Relaxed crystal structures

Zn3ScMo2O8 (P-1), relaxed in r2SCAN+U:
{"group": "P-1", "cell": {"a": 6.106, "b": 6.12, "c": 6.149, "alpha": 119.6, "beta": 120.65, "gamma": 60.42}, "sites": [["Zn", "1a", 0, 0, 0], ["Zn", "2i", 0.3705, 0.3692, 0.6094], ["Mo", "1b", 0, 0, 0.5], ["Sc", "1c", 0, 0.5, 0], ["Mo", "1d", 0.5, 0, 0], ["O", "2i", 0.2356, 0.2356, 0.2175], ["O", "2i", 0.2392, 0.2521, 0.7571], ["O", "2i", 0.7721, 0.2374, 0.7337], ["O", "2i", 0.2345, 0.7679, 0.7407]]}
